Relaxed structures from a DFT study of one Li atom on free-standing graphene with a four-atom hole (one C and its three neighbours)

They can include metastable forms and reference structures, such as a clean host or a free molecule. Learned potentials proposed many of the starting structures, and made any amorphous part.

A slab (C68Li), relaxed in r2SCAN+rVV10:
69
Lattice="14.7285 0 0 -7.3642 12.7552 0 0 0 14" pbc="T T F"
C 4.826 0.006 6.605
C 7.346 0.024 6.609
C 9.863 0.009 6.607
C 2.082 1.239 6.567
C 12.599 1.246 6.571
C 4.788 1.415 6.584
C 7.346 1.439 6.588
C 9.903 1.417 6.587
C 3.482 2.046 6.578
C 11.207 2.05 6.582
C -0.906 2.115 6.58
C 0.868 2.111 6.577
C 6.07 2.135 6.578
C 8.618 2.137 6.58
C -1.18 3.529 6.605
C 1.146 3.531 6.602
C 3.587 3.492 6.579
C 11.104 3.496 6.584
C 6.098 3.558 6.568
C 8.593 3.559 6.57
C -2.426 4.235 6.601
C 2.388 4.232 6.597
C 4.853 4.247 6.573
C 9.837 4.249 6.577
C -0.016 4.311 6.614
C 7.346 4.28 6.566
C -2.462 5.676 6.613
C -0.016 5.706 6.628
C 2.428 5.677 6.609
C 4.889 5.698 6.579
C 7.346 5.721 6.566
C 9.806 5.7 6.583
C -3.697 6.407 6.603
C -1.247 6.404 6.631
C 1.215 6.405 6.628
C 3.663 6.406 6.598
C 6.127 6.454 6.572
C 8.565 6.457 6.574
C -3.71 7.842 6.614
C -1.244 7.819 6.641
C 1.214 7.82 6.639
C 3.677 7.84 6.61
C 6.149 7.928 6.578
C 8.547 7.927 6.58
C -2.471 8.527 6.633
C -0.015 8.529 6.646
C 2.439 8.526 6.63
C -4.941 8.598 6.601
C 4.908 8.597 6.598
C 7.348 8.742 6.576
C -2.458 9.94 6.633
C -0.014 9.948 6.644
C 2.429 9.942 6.632
C -4.924 10.027 6.606
C 4.894 10.023 6.604
C 7.347 10.359 6.566
C -3.667 10.638 6.619
C 3.637 10.639 6.618
C -1.241 10.657 6.636
C 1.209 10.659 6.636
C -6.004 10.997 6.577
C 5.984 10.975 6.578
C -3.767 12.032 6.608
C 3.733 12.038 6.609
C -1.267 12.073 6.619
C 1.232 12.075 6.62
C -5.147 12.482 6.578
C 5.095 12.506 6.582
Li 0.005 0.013 7.434

A slab (C68Li), relaxed in r2SCAN+rVV10:
69
Lattice="14.7285 0 0 -7.3642 12.7552 0 0 0 14" pbc="T T F"
C 2.097 1.211 6.57
C 12.616 1.219 6.572
C 4.804 1.388 6.587
C 7.362 1.412 6.588
C 9.919 1.39 6.588
C 3.498 2.019 6.585
C 11.224 2.023 6.589
C -0.888 2.088 6.58
C 0.883 2.084 6.577
C 6.086 2.107 6.589
C 8.634 2.11 6.591
C -1.164 3.502 6.596
C 1.161 3.504 6.591
C 3.603 3.465 6.587
C 6.114 3.531 6.591
C 8.609 3.532 6.595
C 11.12 3.469 6.595
C -2.409 4.207 6.597
C 2.404 4.205 6.588
C 4.869 4.22 6.589
C 9.853 4.222 6.596
C 0 4.284 6.593
C 7.362 4.253 6.594
C -2.446 5.649 6.595
C 2.444 5.65 6.584
C 0 5.679 6.588
C 4.904 5.671 6.588
C 7.362 5.694 6.594
C 9.822 5.673 6.598
C -3.681 6.38 6.597
C -1.231 6.378 6.589
C 1.231 6.378 6.582
C 3.678 6.379 6.583
C 6.143 6.427 6.59
C 8.581 6.43 6.596
C -3.694 7.815 6.596
C -1.228 7.792 6.585
C 1.23 7.793 6.577
C 3.693 7.813 6.58
C 6.165 7.901 6.587
C 8.563 7.9 6.594
C -2.455 8.5 6.59
C 0.001 8.502 6.578
C 2.455 8.499 6.576
C -4.925 8.571 6.597
C 4.924 8.57 6.584
C 7.364 8.715 6.588
C -2.442 9.913 6.589
C 0.002 9.921 6.577
C 2.445 9.915 6.576
C -4.908 10 6.596
C 4.91 9.996 6.583
C 7.363 10.332 6.57
C -3.651 10.611 6.594
C -1.225 10.63 6.583
C 1.225 10.632 6.576
C 3.653 10.612 6.58
C 6 10.948 6.573
C -5.989 10.971 6.578
C -3.751 12.005 6.592
C -1.252 12.046 6.585
C 1.248 12.048 6.581
C 3.749 12.011 6.584
C -5.131 12.455 6.576
C 5.111 12.479 6.574
C -2.522 12.734 6.589
C 2.515 12.737 6.584
C -0.002 12.752 6.584
Li -7.352 12.746 7.43

A slab (C68, net moment 1 μB), relaxed in r2SCAN+rVV10:
68
Lattice="14.7285 0 0 -7.3642 12.7552 0 0 0 14" pbc="T T F"
C 4.825 0.009 6.996
C 7.347 0.025 6.993
C 9.867 0.011 6.991
C 2.067 1.232 6.991
C 12.621 1.234 6.989
C 4.785 1.418 6.985
C 7.346 1.442 6.981
C 9.906 1.418 6.981
C 3.479 2.046 6.986
C 11.213 2.047 6.984
C -0.892 2.109 6.994
C 0.854 2.106 6.994
C 6.072 2.136 6.978
C 8.619 2.137 6.977
C -1.182 3.519 7.002
C 1.146 3.522 7.002
C 3.588 3.491 6.987
C 11.104 3.493 6.987
C 6.098 3.558 6.975
C 8.594 3.559 6.974
C -2.425 4.23 7
C 2.389 4.229 6.999
C 4.854 4.247 6.982
C 9.838 4.248 6.981
C -0.016 4.308 7.01
C 7.346 4.279 6.973
C -2.463 5.673 7.01
C -0.017 5.701 7.019
C 2.428 5.674 7.007
C 4.89 5.698 6.987
C 7.346 5.72 6.978
C 9.804 5.698 6.989
C -3.697 6.406 7.004
C -1.249 6.403 7.021
C 1.215 6.403 7.019
C 3.663 6.406 7
C 6.128 6.453 6.983
C 8.565 6.455 6.984
C -3.714 7.841 7.011
C -1.248 7.818 7.026
C 1.215 7.819 7.023
C 3.679 7.841 7.005
C 6.149 7.928 6.988
C 8.544 7.928 6.991
C -2.474 8.527 7.022
C -0.016 8.53 7.027
C 2.442 8.527 7.015
C -4.945 8.598 7.003
C 4.911 8.597 6.997
C 7.347 8.745 6.989
C -2.465 9.944 7.019
C 2.433 9.945 7.011
C -4.937 10.028 7.005
C -0.015 9.953 7.021
C 4.902 10.027 6.998
C 7.346 10.375 6.992
C -3.672 10.641 7.011
C 3.64 10.641 7.002
C -1.243 10.66 7.016
C 1.21 10.661 7.012
C -6.011 10.993 6.996
C 5.982 10.988 6.992
C -3.774 12.042 7.001
C 3.741 12.045 6.994
C -1.269 12.076 7.003
C 1.234 12.077 6.999
C -5.147 12.49 6.995
C 5.106 12.5 6.99
